Relaxed point defects in HfTiCN (R3m)

Each is one defect in a periodic cell, named by the atoms that it adds and removes. Nearby atoms may have rearranged, and its site needn't be the most stable one. Unless it was free, the lattice is the bulk crystal's, which may come from another functional.

Cu in place of one Hf atom (C15CuHf14N15Ti15), relaxed in r2SCAN:
60
Lattice="4.719 6.3572 5.1211 -3.146 7.2654 -5.1211 -4.719 6.3572 5.1211" pbc="T T T"
Ti -1.612 6.398 -2.574
Ti -3.147 9.026 -2.573
C -1.572 4.523 -1.331
C -3.145 7.268 -1.336
C -4.729 10.001 -1.328
C -1.563 10.003 -1.329
Hf -0.001 5.441 -0.021
Hf -4.721 8.186 -0.009
Hf -1.568 8.186 -0.015
Hf -3.145 10.911 -0.016
Hf -6.325 10.959 0.015
Hf 0.032 10.954 0.022
Hf -4.768 13.627 0.009
Hf -1.526 13.619 0.017
N 0 3.624 1.325
N -1.566 6.361 1.316
N 1.568 6.36 1.314
N -3.137 9.088 1.319
N -0.003 9.089 1.328
N -4.727 11.811 1.329
N -1.564 11.813 1.331
N -3.146 14.519 1.327
N 1.571 11.742 1.406
N -6.236 14.56 1.401
N -0.056 14.562 1.402
Ti -1.578 4.517 2.585
Ti 1.576 4.516 2.586
Ti -0.003 7.237 2.597
Ti -3.144 7.26 2.583
Ti -4.73 10 2.583
Ti -1.57 9.992 2.587
Ti 1.58 9.981 2.608
Ti -3.142 12.747 2.583
Ti 0.035 12.74 2.555
Ti -4.719 15.458 2.607
Ti -1.573 15.456 2.611
C -3.106 5.431 3.732
C 3.106 5.431 3.733
C -4.718 8.215 3.727
C 0 5.456 3.786
C -1.58 8.164 3.782
C 1.581 8.156 3.789
C -3.146 10.888 3.781
C -0.001 10.886 3.792
C -4.715 13.626 3.791
C -1.578 13.625 3.793
C -3.146 16.372 3.797
Hf -3.169 9.023 5.122
Hf 3.171 9.014 5.132
Hf 0 9.06 5.124
Hf -1.576 11.803 5.111
Hf 1.578 11.798 5.111
Hf -3.149 14.55 5.125
N -1.579 9.984 6.439
N 1.58 9.983 6.443
N -0.002 12.711 6.439
N -1.577 15.449 6.444
Ti -0.001 10.902 7.714
Ti -1.572 13.609 7.715
Cu 0.003 12.716 9.635

Cu in place of one Ti atom (C15CuHf15N15Ti14), relaxed in r2SCAN:
60
Lattice="4.719 6.3572 5.1211 -3.146 7.2654 -5.1211 -4.719 6.3572 5.1211" pbc="T T T"
Ti -1.579 6.354 -2.539
Ti -3.143 9.08 -2.54
C -1.579 4.545 -1.354
C -4.719 9.984 -1.354
C -1.572 9.989 -1.357
C -3.146 7.266 -1.345
Hf -1.579 2.741 0.003
Hf 0.011 5.437 -0.045
Hf -3.146 5.479 0.027
Hf -4.699 8.157 0.026
Hf -1.589 8.163 0.021
Hf -3.146 10.918 -0.045
Hf -0.003 10.895 -0.021
N -1.496 6.313 1.248
N -3.144 9.172 1.242
N 0.008 3.627 1.308
N 1.575 6.348 1.306
N -0.003 9.08 1.315
N -4.717 11.817 1.305
N -1.572 11.817 1.303
N 1.571 11.808 1.314
N -6.291 14.533 1.313
N -3.148 14.531 1.314
N 0.001 14.528 1.316
Ti -1.595 4.581 2.571
Ti 1.577 4.556 2.552
Ti -0.03 7.287 2.568
Ti -4.709 9.945 2.571
Ti -1.58 9.955 2.562
Ti 1.568 9.992 2.594
Ti -3.144 12.7 2.557
Ti 0.004 12.717 2.587
Ti -4.728 15.423 2.577
Ti -1.568 15.431 2.594
Cu -3.15 7.259 3.027
C -3.146 10.878 3.742
C -3.149 5.371 3.798
C -0.003 5.468 3.755
C 3.15 5.452 3.768
C -4.788 8.209 3.793
C -1.504 8.211 3.79
C 1.573 8.181 3.767
C 0.007 10.903 3.765
C -4.722 13.625 3.764
C -1.569 13.624 3.764
C -3.147 16.34 3.771
Hf -1.573 6.364 5.087
Hf 1.574 6.37 5.089
Hf -3.146 9.077 5.086
Hf 0.006 9.099 5.124
Hf -1.584 11.793 5.078
Hf -3.148 14.514 5.107
Hf -1.568 17.238 5.123
N -1.582 9.986 6.432
N 1.573 9.999 6.443
N -0.079 12.672 6.37
N -1.57 15.431 6.438
Ti 0.019 10.923 7.701
Ti -1.542 13.63 7.695
Hf -0.003 12.713 10.219

Cu in place of one C atom (C14CuHf15N15Ti15), relaxed in r2SCAN:
60
Lattice="4.719 6.3572 5.1211 -3.146 7.2654 -5.1211 -4.719 6.3572 5.1211" pbc="T T T"
Hf -3.145 7.265 -5.098
Ti -1.395 6.252 -2.635
Ti -3.145 9.291 -2.638
Cu -3.145 7.268 -1.499
C -1.573 4.538 -1.346
C -4.719 9.995 -1.347
C -1.572 9.995 -1.349
Hf 0.002 5.448 -0.013
Hf -3.146 10.899 -0.016
Hf 0.013 10.904 -0.038
Hf -1.497 8.217 0.098
N 0.002 3.661 1.31
N -1.565 6.356 1.337
N 1.576 6.36 1.326
N -3.146 9.086 1.338
N 0.012 9.086 1.331
N -4.698 11.796 1.309
N -1.591 11.796 1.309
N 1.573 11.785 1.307
N -6.272 14.543 1.307
N -3.146 14.532 1.32
N -0.021 14.539 1.306
Ti -0.18 12.611 2.487
Ti -1.575 4.564 2.595
Ti 1.592 4.552 2.58
Ti 0.002 7.244 2.596
Ti -3.152 7.266 2.596
Ti -4.699 9.979 2.597
Ti -1.597 9.976 2.604
Ti 1.577 9.988 2.578
Ti -3.147 12.727 2.59
Ti -4.728 15.434 2.589
Ti -1.568 15.444 2.58
C -3.152 5.458 3.78
C 0.003 5.454 3.777
C 3.15 5.456 3.782
C -4.715 8.164 3.782
C -1.571 8.17 3.775
C 1.567 8.174 3.77
C -3.144 10.897 3.785
C -0.002 10.893 3.78
C -4.721 13.622 3.776
C -1.571 13.622 3.776
C -3.148 16.341 3.767
Hf -1.573 6.371 5.099
Hf 1.571 6.369 5.09
Hf -3.136 9.081 5.102
Hf -0.012 9.074 5.105
Hf 3.147 9.068 5.085
Hf -1.571 11.806 5.106
Hf -3.144 14.523 5.096
Hf -1.584 17.262 5.085
Hf 1.57 11.718 5.218
Hf -0.076 14.576 5.218
N -1.571 9.993 6.444
N 1.569 9.975 6.449
N -0.011 12.708 6.458
N -1.585 15.443 6.452
Ti -0.016 10.909 7.711
Ti -1.569 13.594 7.711

Cu in place of one N atom (C15CuHf15N14Ti15), relaxed in r2SCAN:
60
Lattice="4.719 6.3572 5.1211 -3.146 7.2654 -5.1211 -4.719 6.3572 5.1211" pbc="T T T"
Ti -1.571 6.106 -2.499
Ti -3.354 9.217 -2.501
C -3.157 7.255 -1.368
C -1.568 10.011 -1.37
C -1.571 4.493 -1.324
C -4.749 10.015 -1.318
Hf -1.569 8.175 -0.1
Hf 0.003 5.454 0.005
Hf -6.287 10.912 -0.006
Hf -3.138 10.899 0.005
Hf -0.003 10.897 0.007
N -0.018 3.651 1.323
N -1.574 6.37 1.303
N 1.581 6.364 1.314
N -3.134 9.075 1.304
N -0.003 9.072 1.304
N -4.709 11.781 1.327
N -1.568 11.806 1.317
N 1.57 11.779 1.328
N -0.018 14.543 1.328
N -3.121 14.551 1.322
Cu -6.291 14.528 1.626
Ti 1.571 4.548 2.596
Ti -1.589 4.574 2.568
Ti -3.135 7.266 2.575
Ti -0.001 7.292 2.568
Ti -4.702 9.956 2.567
Ti -1.557 9.98 2.567
Ti 1.553 9.966 2.577
Ti -3.145 12.705 2.594
Ti 0.015 12.716 2.589
Ti -1.569 15.429 2.569
Ti -4.503 15.569 2.621
C -3.14 5.461 3.768
C 0.011 5.454 3.765
C 3.14 5.453 3.767
C -4.717 8.171 3.764
C -1.562 8.181 3.761
C 1.573 8.17 3.769
C -3.136 10.906 3.766
C 0.002 10.897 3.768
C -4.699 13.617 3.753
C -1.568 13.621 3.775
C -3.108 16.372 3.802
Hf -1.506 6.33 5.046
Hf -3.136 9.154 5.043
Hf 1.575 6.37 5.121
Hf 0.001 9.086 5.096
Hf 3.149 9.075 5.105
Hf -1.559 11.811 5.109
Hf 1.569 11.804 5.11
Hf -3.137 14.522 5.117
Hf 0.003 14.522 5.114
N -1.544 10.011 6.44
N 1.574 10.006 6.432
N 0.007 12.72 6.438
N -1.569 15.422 6.435
Ti 0.028 10.932 7.681
Ti -1.573 13.637 7.693
Hf -0.056 12.686 10.164
